Relaxed structures from a DFT study of Cl on O's site in amorphous In-Ga oxide (In:Ga = 2:1)

They can include metastable forms and reference structures, such as a clean host or a free molecule. Learned potentials proposed many of the starting structures, and made any amorphous part.

A periodic cell (ClGa24In48O107, charge +1), relaxed in r2SCAN:
180
Lattice="13.1454 0 0 0 13.1454 0 0 0 13.1454" pbc="T T T"
In 7.601 0.904 0.125
Ga 10.776 2.638 0.262
O 11.852 6.026 0.325
O 4.72 6.664 0.395
O 9.533 8.265 0.511
O 3.353 11.756 0.486
In 12.119 12.691 0.642
O 7.126 5.529 0.73
O 11.338 10.693 0.68
O 8.962 12.597 0.666
O 2.332 8.724 0.774
O 5.91 12.866 0.775
O 3.763 1.32 0.933
O 6.375 2.46 0.929
O 1.516 5.764 0.898
O 7.129 9.893 0.892
In 9.215 10.547 0.916
O 0.652 0.931 1.03
In 7.53 7.661 0.983
O 9.079 2.162 1.158
O 3.841 4.008 1.228
In 13.084 4.531 1.403
O 0.977 10.95 1.745
In 5.449 11.084 1.699
In 7.9 3.909 1.76
In 10.805 6.991 1.812
Ga 12.545 9.886 1.901
In 2.338 13.034 1.873
O 11.497 3.125 2.007
O 12.794 8.057 2.002
In 5.246 5.7 2.222
In 5.328 1.184 2.442
O 4.447 9.432 2.401
In 9.212 0.385 2.545
O 9.351 5.464 2.53
O 11.448 0.041 2.603
Ga 2.955 3.727 2.815
O 6.655 7.281 2.793
In 2.415 9.599 2.757
In 12.908 1.701 2.913
O 1.16 3.39 2.888
O 9.312 11.281 2.975
O 6.246 4.1 3.087
O 12.254 5.671 3.104
O 4.119 12.525 3.096
O 7.123 0.657 3.355
O 9.959 8.065 3.385
O 11.917 10.223 3.598
O 1.424 0.499 3.74
O 3.709 5.21 3.653
Ga 0.32 6.957 3.709
O 4.004 2.386 3.762
In 10.787 4.333 3.779
O 6.269 11.013 3.752
Cl 8.829 2.945 3.946
O 1.891 7.961 3.892
Ga 10.948 11.789 4.027
In 5.664 8.768 4.058
In 8.481 6.767 4.255
O 1.589 10.702 4.499
O 12.046 2.682 4.629
In 8.146 10.681 4.631
Ga 4.682 11.595 4.634
O 9.623 0.201 4.658
Ga 10.917 8.948 4.724
O 1.286 5.703 4.839
Ga 0.826 12.289 4.933
In 5.324 3.872 4.952
O 4.747 7.216 5.021
O 7.617 8.639 4.952
Ga 3.006 6.494 5.102
O 12.473 7.828 5.119
O 4.254 9.938 5.23
In 7.753 1.113 5.264
In 3.08 1.304 5.343
O 12.191 12.572 5.271
In 0.412 3.953 5.429
O 9.867 5.387 5.418
O 7.101 5.615 5.366
O 10.167 10.616 5.414
In 1.072 9.086 5.744
In 11.098 1.154 5.968
O 4.252 12.747 5.986
O 6.831 2.868 6.072
O 9.976 8.089 6.189
O 1.847 2.799 6.317
O 4.158 5.197 6.313
Ga 5.773 6.387 6.441
O 1.667 13.083 6.407
O 4.427 2.333 6.636
In 11.326 6.56 6.565
O 2.458 7.723 6.556
O 7.418 10.718 6.598
O 9.577 2.46 6.771
In 8.276 4.331 6.755
O 12.3 4.776 6.845
O 12.636 9.97 6.986
O 7.294 0.456 7.123
In 4.011 9.069 7.114
In 8.284 8.885 7.188
O 5.949 8.062 7.286
In 10.928 11.132 7.343
O 12.357 1.928 7.434
O 2.139 10.408 7.447
Ga 3.086 12.068 7.393
O 10.253 13.073 7.611
In 3.251 3.914 7.667
Ga 5.981 2.015 7.752
O 6.58 5.286 7.819
In 1.04 1.358 7.965
In 6.482 11.843 8.006
Ga 8.913 1.212 8.106
O 4.55 11.079 8.141
In 11.262 3.528 8.228
O 9.488 4.699 8.519
Ga 0.623 10.057 8.47
O 9.522 10.177 8.523
O 11.197 6.909 8.635
O 7.578 2.455 8.723
O 2.558 0.061 8.819
O 2.142 5.357 8.943
O 8.207 7.588 8.856
O 5.402 0.623 9.021
O 4.851 3.277 9.016
O 2.104 2.755 9.09
O 0.635 8.388 9.243
O 3.908 8.528 9.187
Ga 9.505 6.385 9.274
Ga 5.962 4.675 9.421
In 6.142 7.817 9.363
O 10.104 1.993 9.484
O 12.929 11.293 9.495
O 7.766 12.328 9.61
In 2.376 7.255 9.682
O 6.386 9.828 9.83
O 12.444 4.001 9.899
In 3.725 1.671 10.041
Ga 1.124 4.197 9.967
Ga 12.234 7.627 9.971
Ga 9.069 11.071 10.056
O 5.197 6.221 10.199
In 4.299 10.42 10.204
O 0.111 1.1 10.289
In 1.325 12.486 10.449
Ga 6.451 0.278 10.542
In 11.247 0.666 10.533
In 8.604 3.094 10.539
O 7.31 4.642 10.666
O 11.02 8.759 10.836
O 2.378 10.735 10.815
O 10.545 11.919 10.782
O 9.844 6.399 11.086
O 13.09 6.42 11.071
O 7.816 1.271 11.31
In 11.998 10.501 11.394
O 5.412 12.008 11.363
O 2.573 0.679 11.616
O 1.865 3.711 11.601
In 11.528 5.017 11.606
O 8.788 10.047 11.641
O 5.086 1.448 11.708
Ga 9.422 8.134 11.712
O 2.619 7.068 11.767
In 6.694 9.874 11.913
O 4.734 4.195 11.951
In 6.199 5.769 12.044
O 7.367 7.729 11.978
O 9.953 3.66 12.077
O 4.674 9.4 12.137
In 0.842 1.943 12.209
O 0.198 11.978 12.233
O 0.166 9.227 12.391
O 11.286 1.028 12.613
Ga 4.296 13.091 12.642
In 2.995 5.136 12.688
O 12.569 3.401 12.81
In 1.779 10.504 12.834
Ga 3.739 8.084 12.944
In 0.548 7.328 13.031
Ga 4.781 2.784 13.135

A periodic cell (ClGa24In48O107, charge +1), relaxed in HSE06:
180
Lattice="13.1454 0 0 0 13.1454 0 0 0 13.1454" pbc="T T T"
Ga 4.773 2.784 0
In 7.57 0.905 0.142
Ga 10.761 2.637 0.268
O 11.843 6.015 0.316
O 4.706 6.646 0.409
O 9.557 8.256 0.524
O 3.316 11.774 0.49
In 12.124 12.697 0.646
O 7.115 5.505 0.749
O 11.316 10.715 0.693
O 8.907 12.601 0.701
O 2.342 8.728 0.766
O 5.89 12.847 0.78
O 3.756 1.311 0.948
O 1.494 5.765 0.859
O 7.153 9.872 0.899
In 9.206 10.564 0.939
O 0.646 0.927 1.02
O 6.352 2.447 0.96
In 7.586 7.611 1.015
O 9.053 2.177 1.167
O 3.829 3.996 1.217
In 13.083 4.526 1.383
In 5.474 11.066 1.7
In 7.866 3.902 1.795
In 10.819 6.98 1.817
O 0.967 10.924 1.75
Ga 12.529 9.882 1.888
In 2.337 13.046 1.872
O 11.493 3.127 2.002
O 12.774 8.056 1.998
In 5.231 5.727 2.251
In 5.312 1.149 2.445
O 4.435 9.472 2.446
In 9.208 0.402 2.549
O 9.346 5.477 2.527
O 11.442 0.056 2.594
In 2.399 9.589 2.741
O 1.16 3.374 2.817
Ga 2.95 3.715 2.798
O 6.655 7.294 2.788
In 12.912 1.712 2.902
O 9.305 11.296 2.991
O 6.228 4.139 3.124
O 12.259 5.669 3.084
O 4.113 12.531 3.109
O 7.121 0.692 3.363
O 9.967 8.061 3.381
O 3.667 5.213 3.619
O 11.903 10.231 3.586
O 1.415 0.495 3.723
Ga 0.311 6.95 3.712
O 3.996 2.381 3.768
In 10.794 4.339 3.756
O 6.275 11.023 3.754
O 1.876 7.954 3.87
Cl 8.829 2.975 3.957
Ga 10.948 11.804 4.018
In 5.666 8.766 4.074
In 8.505 6.78 4.264
O 1.588 10.699 4.503
O 9.63 0.244 4.648
O 12.07 2.706 4.622
In 8.142 10.677 4.631
Ga 4.676 11.584 4.628
Ga 10.92 8.959 4.708
O 1.272 5.694 4.84
O 7.621 8.649 4.949
Ga 0.832 12.295 4.926
In 5.307 3.833 4.961
O 4.757 7.171 4.957
Ga 2.999 6.498 5.063
O 12.475 7.837 5.118
O 12.197 12.59 5.249
In 7.764 1.134 5.259
O 4.298 9.936 5.266
In 3.092 1.301 5.351
O 9.907 5.398 5.392
O 7.156 5.652 5.394
O 10.167 10.628 5.407
In 0.406 3.961 5.479
In 1.065 9.091 5.732
In 11.116 1.171 5.958
O 4.246 12.736 5.986
O 6.85 2.882 6.075
O 9.986 8.098 6.171
O 1.865 2.807 6.319
O 4.165 5.175 6.285
Ga 5.767 6.374 6.414
O 1.678 13.098 6.394
O 2.465 7.742 6.51
O 4.449 2.338 6.621
In 11.325 6.564 6.554
O 7.438 10.716 6.606
In 8.282 4.356 6.747
O 9.61 2.484 6.772
O 12.304 4.794 6.872
O 12.647 10.005 6.986
O 7.308 0.467 7.112
In 3.987 9.08 7.135
In 8.321 8.901 7.179
O 5.887 8.041 7.263
In 10.92 11.143 7.324
O 12.376 1.946 7.427
Ga 3.096 12.071 7.406
O 2.146 10.418 7.453
O 10.262 13.084 7.578
In 3.271 3.916 7.667
Ga 5.999 2.027 7.758
O 6.564 5.276 7.813
In 1.054 1.367 7.951
In 6.481 11.863 7.975
Ga 8.941 1.239 8.083
In 11.263 3.532 8.232
O 4.564 11.09 8.168
O 9.51 4.736 8.468
Ga 0.63 10.059 8.468
O 9.539 10.188 8.516
O 11.193 6.954 8.609
O 7.6 2.448 8.725
O 2.538 0.065 8.816
O 8.193 7.581 8.802
O 2.159 5.358 8.948
O 5.406 0.645 9.016
O 4.855 3.281 9.01
O 2.118 2.753 9.082
Ga 9.512 6.408 9.248
O 0.64 8.387 9.235
O 3.883 8.528 9.193
In 6.126 7.798 9.309
Ga 5.979 4.671 9.425
O 10.108 1.983 9.496
O 12.964 11.28 9.521
O 7.721 12.269 9.619
In 2.365 7.253 9.694
O 12.453 4.02 9.889
O 6.361 9.763 9.883
In 3.735 1.671 10.043
Ga 1.135 4.191 9.959
Ga 12.232 7.63 9.958
Ga 9.064 11.055 10.06
O 5.246 6.221 10.214
In 4.314 10.412 10.237
O 0.094 1.091 10.329
Ga 6.431 0.243 10.542
In 1.332 12.49 10.466
In 11.237 0.667 10.572
In 8.588 3.044 10.566
O 7.306 4.594 10.686
O 11.043 8.768 10.84
O 2.397 10.752 10.844
O 10.547 11.912 10.762
O 9.867 6.412 11.055
O 13.073 6.433 11.07
O 7.786 1.235 11.326
O 5.34 12.039 11.345
In 12.011 10.508 11.386
O 2.566 0.699 11.606
O 1.854 3.721 11.599
In 11.532 5.007 11.602
O 8.789 10.011 11.629
O 5.064 1.464 11.724
Ga 9.469 8.128 11.735
O 2.628 7.059 11.76
In 6.719 9.737 11.934
O 4.731 4.2 11.964
O 7.405 7.669 12.033
O 9.964 3.643 12.055
In 6.207 5.744 12.061
In 0.852 1.952 12.209
O 4.688 9.398 12.18
O 0.189 11.972 12.242
O 0.153 9.234 12.424
O 11.231 1.008 12.64
Ga 4.275 13.092 12.641
In 2.996 5.134 12.692
O 12.56 3.383 12.807
In 1.772 10.503 12.843
Ga 3.739 8.067 12.944
In 0.531 7.327 13.019

A periodic cell (Ga24In48O108), relaxed in r2SCAN:
180
Lattice="13.1454 0 0 0 13.1454 0 0 0 13.1454" pbc="T T T"
Ga 4.791 2.728 0.026
In 7.594 0.848 0.11
Ga 10.777 2.605 0.17
O 11.856 5.983 0.324
O 4.697 6.578 0.456
O 9.626 8.191 0.526
O 3.33 11.72 0.479
In 12.06 12.681 0.605
O 11.309 10.673 0.671
O 9.02 12.636 0.736
O 5.909 12.78 0.745
O 2.308 8.667 0.804
O 3.768 1.254 0.938
O 7.104 5.359 0.854
O 1.493 5.694 0.926
O 7.19 9.8 0.936
O 0.637 0.893 1.008
O 9.077 2.175 0.989
O 6.361 2.375 0.995
In 9.196 10.569 1.002
In 7.713 7.457 1.097
O 3.843 3.944 1.249
In 13.037 4.481 1.438
In 5.431 10.979 1.615
O 0.971 10.895 1.756
In 10.835 6.884 1.873
Ga 12.529 9.838 1.875
In 2.318 12.996 1.863
O 11.481 3.037 1.956
In 7.923 3.744 2.002
O 12.785 7.996 2.037
In 5.293 5.641 2.286
O 4.428 9.366 2.392
In 5.342 1.074 2.467
O 11.457 0.02 2.584
In 9.261 0.611 2.582
O 9.301 5.452 2.58
Ga 2.933 3.666 2.811
O 6.679 7.243 2.835
In 2.401 9.559 2.779
In 12.898 1.646 2.889
O 1.135 3.348 2.927
O 9.304 11.292 3.002
O 4.064 12.497 3.106
O 6.254 4.06 3.243
O 12.178 5.558 3.17
O 9.946 8.069 3.335
O 7.144 0.693 3.414
O 8.999 2.704 3.609
O 11.892 10.209 3.571
O 1.4 0.447 3.742
O 3.956 2.314 3.748
O 3.687 5.138 3.669
Ga 0.273 6.893 3.701
O 6.226 11.009 3.69
In 10.566 4.08 3.777
O 1.859 7.91 3.892
Ga 10.915 11.786 4.011
In 5.686 8.764 4.053
In 8.537 6.822 4.332
O 1.578 10.653 4.519
O 12.029 2.599 4.61
In 8.098 10.842 4.632
Ga 4.674 11.578 4.617
O 9.673 0.172 4.667
Ga 10.882 8.944 4.69
O 1.262 5.68 4.841
O 7.63 8.744 4.921
Ga 0.821 12.243 4.942
In 5.174 3.813 4.984
O 4.73 7.181 4.952
In 7.994 1.588 5.124
Ga 2.974 6.5 5.075
O 12.434 7.805 5.101
O 4.258 9.922 5.227
In 3.053 1.256 5.341
O 12.191 12.488 5.299
In 0.383 3.906 5.35
O 9.848 5.264 5.416
O 10.149 10.572 5.425
O 7.17 5.784 5.48
In 1.033 9.036 5.744
In 11.128 1.095 5.965
O 4.267 12.713 6.012
O 6.829 3.072 6.086
O 9.897 7.97 6.093
O 1.834 2.78 6.301
O 4.117 5.215 6.328
Ga 5.717 6.411 6.428
O 1.665 13.055 6.418
In 11.314 6.491 6.5
O 2.459 7.723 6.542
O 4.441 2.344 6.575
O 9.542 2.432 6.631
O 7.386 10.782 6.58
In 8.242 4.471 6.811
O 12.329 4.741 6.825
O 7.322 0.596 6.934
O 12.63 9.913 7.014
In 8.24 8.909 7.111
In 3.987 9.095 7.132
O 5.92 8.104 7.243
In 10.925 11.108 7.326
O 12.351 1.911 7.428
Ga 3.095 12.046 7.423
O 2.138 10.402 7.462
Ga 6.025 2.058 7.681
In 3.216 3.906 7.657
O 10.282 13.058 7.664
In 6.407 12.038 7.822
O 6.485 5.394 7.916
Ga 8.899 1.229 8.006
In 1.024 1.329 7.993
In 11.287 3.531 8.219
O 4.573 11.068 8.173
O 9.523 4.728 8.49
Ga 0.632 10.027 8.483
O 9.505 10.124 8.47
O 11.244 6.921 8.574
O 7.6 2.488 8.68
O 2.576 0.048 8.831
O 8.218 7.571 8.772
O 5.434 0.655 8.946
O 4.829 3.266 8.986
O 2.17 5.351 8.969
O 2.106 2.739 9.083
Ga 9.551 6.431 9.229
O 3.921 8.497 9.191
In 6.147 7.698 9.289
O 0.686 8.366 9.264
O 10.1 1.994 9.408
Ga 5.894 4.662 9.491
O 12.938 11.261 9.509
O 7.677 12.23 9.535
In 2.416 7.232 9.746
O 12.477 3.986 9.88
Ga 12.28 7.591 9.939
In 3.736 1.661 10.042
Ga 1.152 4.187 9.982
O 6.379 9.65 9.963
Ga 8.991 10.987 10.009
O 0.106 1.031 10.208
O 5.189 6.213 10.315
In 4.363 10.371 10.253
In 11.226 0.582 10.388
Ga 6.43 0.206 10.499
In 8.588 3.033 10.526
In 1.353 12.43 10.46
O 7.277 4.568 10.694
O 10.486 11.857 10.729
O 11.077 8.722 10.806
O 2.401 10.667 10.83
O 9.891 6.386 11.039
O 13.123 6.395 11.065
O 7.803 1.186 11.274
O 5.285 12.049 11.287
In 11.976 10.479 11.404
O 2.546 0.668 11.608
O 1.873 3.673 11.608
In 11.557 4.996 11.583
O 8.804 9.932 11.601
O 5.077 1.442 11.707
O 2.629 7.042 11.825
Ga 9.527 8.089 11.753
O 10 3.63 11.961
O 4.732 4.142 11.979
In 6.753 9.562 11.993
In 6.228 5.674 12.141
O 7.446 7.538 12.116
In 0.79 1.9 12.17
O 0.19 11.936 12.232
O 4.691 9.407 12.297
O 11.351 1.014 12.486
O 0.115 9.198 12.481
Ga 4.271 13.066 12.625
In 3.002 5.09 12.731
O 12.575 3.391 12.791
In 1.77 10.45 12.846
Ga 3.76 8.037 13.035
In 0.557 7.283 13.056

A periodic cell (ClGa24In48O107, charge -1), relaxed in r2SCAN:
180
Lattice="13.1454 0 0 0 13.1454 0 0 0 13.1454" pbc="T T T"
In 7.536 0.919 0.08
Ga 4.705 2.804 0.075
Ga 10.758 2.6 0.239
O 11.874 5.988 0.254
O 3.345 11.787 0.384
O 9.72 8.234 0.467
Ga 3.926 8.278 0.462
O 4.625 6.593 0.639
O 11.296 10.789 0.581
O 8.892 12.639 0.681
In 12.322 12.677 0.672
O 7.135 5.56 0.798
O 7.305 9.773 0.849
O 5.966 12.764 0.765
In 9.24 10.596 0.947
O 6.353 2.484 0.975
O 1.474 5.796 1.021
O 2.283 8.903 0.974
O 0.722 1.014 1.055
O 9.037 2.165 1.145
O 3.375 3.691 1.06
In 7.799 7.571 1.066
O 3.885 1.142 1.189
In 13.054 4.509 1.39
In 5.423 10.862 1.472
Ga 12.647 9.809 1.604
O 0.873 11.175 1.676
In 7.821 3.938 1.821
In 10.864 6.913 1.8
In 2.352 12.973 1.913
O 11.472 3.069 1.975
O 12.811 7.97 1.976
O 4.55 9.043 2.21
O 9.379 5.407 2.448
In 9.382 0.435 2.484
O 11.487 0.037 2.595
In 5.483 1.209 2.593
In 5.285 5.986 2.583
Ga 2.844 3.691 2.782
In 12.914 1.688 2.929
O 6.937 7.321 2.894
O 1.033 3.429 3.036
In 2.612 9.828 2.958
O 9.353 11.335 2.968
O 3.795 11.747 3.002
O 6.111 4.173 3.137
O 12.236 5.631 3.097
O 9.941 8.044 3.287
O 11.938 10.114 3.344
O 6.335 10.793 3.402
O 3.545 5.204 3.541
Ga 0.36 7 3.568
In 10.714 4.273 3.718
O 1.391 0.493 3.808
O 3.807 2.412 3.817
O 1.941 8.031 3.832
Ga 11.046 11.639 3.864
Cl 8.675 2.918 3.967
In 5.821 8.801 4.045
In 8.589 6.865 4.41
O 9.225 0.263 4.596
O 11.959 2.649 4.605
Ga 10.949 8.926 4.572
O 1.43 10.709 4.563
Ga 4.813 11.607 4.61
O 4.845 7.054 4.66
In 8.078 10.938 4.7
O 1.242 5.801 4.798
In 5.118 3.762 4.947
Ga 2.98 6.574 4.944
O 12.489 7.84 5.021
Ga 0.754 12.319 5.031
In 7.218 1.015 5.08
O 7.685 8.79 5.07
O 4.326 9.898 5.141
O 12.064 12.569 5.182
In 0.393 3.995 5.275
O 10.255 10.56 5.29
In 2.875 1.351 5.403
O 9.948 5.358 5.359
O 6.353 12.279 5.429
O 7.227 5.709 5.492
In 1.027 9.044 5.73
O 3.771 12.665 5.787
In 10.959 1.16 5.881
O 6.711 2.933 6.049
O 10.018 7.993 6.046
O 4.122 5.221 6.239
O 1.758 2.897 6.349
Ga 5.721 6.367 6.359
O 2.537 7.764 6.434
In 11.412 6.524 6.468
O 1.39 13.123 6.573
O 4.338 2.319 6.676
O 9.652 2.626 6.783
O 12.406 4.786 6.825
O 7.98 10.819 6.821
In 8.186 4.328 6.854
O 12.649 9.975 6.989
O 5.781 8.053 7.145
In 3.959 9.178 7.106
O 7.366 0.701 7.196
In 8.504 8.896 7.174
In 10.899 11.173 7.218
O 12.256 1.893 7.398
Ga 2.996 12.124 7.399
O 2.147 10.434 7.482
O 10.188 13.098 7.497
In 6.516 11.966 7.643
In 3.186 3.979 7.671
Ga 5.966 2.128 7.778
O 6.452 5.428 7.913
Ga 8.931 1.353 8.009
In 0.916 1.429 8.094
In 11.256 3.556 8.136
O 4.606 11.172 8.073
O 9.528 4.785 8.482
O 11.252 6.994 8.54
Ga 0.617 10.063 8.479
O 7.577 2.772 8.627
O 9.841 10.045 8.592
O 2.579 0.12 8.85
O 8.211 7.601 8.777
O 5.422 0.747 9.028
O 4.785 3.351 9.036
O 2.178 5.466 8.964
O 2.066 2.829 9.128
Ga 9.57 6.461 9.201
In 6.097 7.721 9.179
O 3.909 8.59 9.181
O 0.731 8.406 9.277
O 10.03 1.977 9.482
Ga 5.896 4.718 9.512
O 12.979 11.289 9.544
O 7.695 12.143 9.501
O 12.431 4.033 9.836
In 2.486 7.299 9.884
Ga 12.327 7.598 9.898
O 6.322 9.651 9.929
Ga 1.11 4.336 9.975
Ga 9.098 11.012 9.96
In 3.737 1.708 10.07
In 4.381 10.47 10.198
O 0.073 1.106 10.265
O 5.145 6.286 10.297
Ga 6.502 0.128 10.413
In 8.546 3.115 10.527
In 1.371 12.501 10.455
In 11.209 0.689 10.568
O 7.254 4.658 10.743
O 2.436 10.711 10.812
O 10.506 11.935 10.753
O 11.214 8.709 10.889
O 0.017 6.389 11.024
O 9.921 6.406 11.006
O 7.742 1.237 11.234
O 5.319 12.106 11.282
In 11.977 10.544 11.416
O 8.857 9.924 11.511
O 2.514 0.78 11.619
O 1.815 3.884 11.617
In 11.537 4.987 11.559
Ga 9.589 8.117 11.71
O 4.987 1.539 11.84
In 6.8 9.58 11.92
O 9.96 3.609 12.025
O 2.597 7.214 11.966
O 4.741 4.278 12.084
In 6.173 5.816 12.148
O 7.479 7.582 12.069
In 0.897 2.038 12.184
O 0.246 11.965 12.177
O 4.798 9.535 12.554
O 11.291 0.966 12.662
Ga 4.385 13.107 12.718
O 12.546 3.38 12.787
In 2.998 5.249 12.789
O 0.053 9.301 12.758
In 1.832 10.513 12.826
In 0.591 7.314 13.02

A periodic cell (ClGa24In48O107, charge -1), relaxed in HSE06:
180
Lattice="13.1454 0 0 0 13.1454 0 0 0 13.1454" pbc="T T T"
In 7.527 0.886 0.117
Ga 4.688 2.786 0.084
Ga 10.764 2.598 0.229
O 11.876 5.979 0.233
O 3.263 11.871 0.351
O 9.736 8.194 0.456
O 4.607 6.595 0.648
Ga 3.991 8.302 0.607
O 11.295 10.793 0.593
O 6.001 12.67 0.696
O 8.909 12.653 0.736
In 12.334 12.683 0.673
O 7.079 5.542 0.848
O 7.39 9.746 0.891
O 6.365 2.481 0.96
O 3.337 3.665 1.045
O 1.456 5.797 0.981
O 2.316 8.907 0.954
In 9.261 10.622 1.022
O 0.728 1.008 1.058
In 7.837 7.537 1.096
O 9.041 2.17 1.155
O 3.966 1.138 1.255
In 13.054 4.514 1.369
In 5.478 10.824 1.511
Ga 12.648 9.8 1.597
O 0.894 11.125 1.699
In 7.832 3.926 1.812
In 10.879 6.903 1.786
In 2.389 13.011 1.913
O 11.485 3.059 1.961
O 12.8 7.97 1.971
O 4.528 9.038 2.319
O 9.398 5.388 2.375
In 9.428 0.482 2.496
O 11.512 0.039 2.59
In 5.314 5.954 2.57
In 5.494 1.377 2.677
Ga 2.836 3.74 2.776
In 12.937 1.7 2.918
O 6.933 7.302 2.906
In 2.557 9.867 2.929
O 1.032 3.446 3.018
O 9.347 11.376 3.02
O 3.8 11.719 2.992
O 6.068 4.109 3.142
O 12.241 5.633 3.067
O 9.933 8.025 3.274
O 11.911 10.116 3.332
O 6.348 10.756 3.426
O 3.526 5.279 3.474
Ga 0.348 7.01 3.555
In 10.723 4.279 3.676
O 1.408 0.503 3.8
O 3.787 2.471 3.846
O 1.918 8.061 3.817
Ga 11.056 11.649 3.876
Cl 8.654 2.996 3.982
In 5.811 8.776 4.091
In 8.591 6.866 4.427
O 9.273 0.365 4.586
O 11.975 2.667 4.585
Ga 10.937 8.926 4.551
O 1.43 10.723 4.579
Ga 4.819 11.61 4.607
O 4.848 7.036 4.691
In 8.066 10.901 4.703
O 1.24 5.81 4.769
Ga 2.97 6.607 4.895
In 5.13 3.75 4.988
O 12.482 7.851 5.013
Ga 0.765 12.341 5.027
In 7.262 1.029 5.092
O 7.685 8.765 5.08
O 4.389 9.918 5.206
O 12.075 12.586 5.175
In 0.398 4.01 5.273
O 9.988 5.396 5.287
O 10.255 10.563 5.295
In 2.876 1.368 5.414
O 6.373 12.31 5.395
O 7.243 5.7 5.516
In 1.01 9.054 5.712
O 3.774 12.681 5.776
In 10.98 1.189 5.872
O 10.021 8.001 6.033
O 6.718 2.915 6.069
O 4.134 5.186 6.233
O 1.768 2.918 6.329
Ga 5.717 6.344 6.371
In 11.405 6.527 6.443
O 2.519 7.783 6.398
O 1.4 0.005 6.566
O 4.344 2.314 6.686
O 9.659 2.638 6.793
O 12.399 4.801 6.804
O 7.935 10.786 6.8
In 8.158 4.314 6.891
O 12.669 10.014 6.984
In 3.944 9.162 7.106
O 7.385 0.697 7.207
O 5.741 8.016 7.17
In 8.535 8.899 7.172
In 10.915 11.187 7.201
O 12.267 1.923 7.384
Ga 3.003 12.133 7.389
O 2.164 10.449 7.494
O 10.211 13.105 7.47
In 6.521 11.975 7.611
In 3.186 3.965 7.668
Ga 5.966 2.126 7.795
O 6.448 5.389 7.918
Ga 8.951 1.354 8.002
In 0.899 1.414 8.111
In 11.261 3.576 8.117
O 4.625 11.188 8.062
O 9.545 4.819 8.426
O 11.23 7.025 8.505
Ga 0.631 10.072 8.474
O 7.58 2.767 8.639
O 9.84 10.07 8.555
O 8.192 7.607 8.752
O 2.569 0.105 8.85
O 2.165 5.457 8.933
O 5.425 0.757 9.036
O 4.772 3.346 9.05
O 2.055 2.82 9.108
Ga 9.561 6.477 9.176
In 6.082 7.721 9.185
O 0.716 8.401 9.24
O 3.878 8.59 9.17
O 10.005 1.943 9.502
Ga 5.903 4.699 9.527
O 7.675 12.096 9.493
O 13.009 11.271 9.573
O 12.417 4.036 9.82
In 2.454 7.292 9.845
Ga 1.101 4.333 9.949
Ga 12.306 7.61 9.864
O 6.252 9.601 10.017
Ga 9.098 10.988 9.954
In 3.726 1.695 10.071
In 4.366 10.502 10.135
O 0.036 1.079 10.238
O 5.186 6.274 10.303
Ga 6.499 0.093 10.401
In 1.376 12.502 10.477
In 11.193 0.665 10.576
In 8.518 3.052 10.562
O 10.505 11.909 10.75
O 7.24 4.599 10.777
O 2.459 10.719 10.832
O 11.223 8.728 10.875
O 9.912 6.423 10.976
O 13.101 6.394 10.992
O 5.278 12.106 11.235
O 7.708 1.193 11.269
In 11.995 10.542 11.418
In 11.519 4.987 11.543
O 8.827 9.868 11.46
O 2.45 0.839 11.573
O 1.788 3.903 11.596
Ga 9.62 8.121 11.713
O 4.934 1.519 11.862
O 2.534 7.151 11.895
O 9.958 3.596 12.011
In 6.805 9.537 11.975
O 4.735 4.278 12.113
O 7.444 7.546 12.135
In 0.875 2.062 12.155
In 6.175 5.793 12.165
O 0.244 11.951 12.192
O 11.29 0.958 12.661
Ga 4.453 13.062 12.741
O 12.536 3.377 12.776
In 2.989 5.248 12.774
O 0.06 9.291 12.762
O 4.882 9.604 12.778
In 1.839 10.506 12.832
In 0.585 7.296 12.961
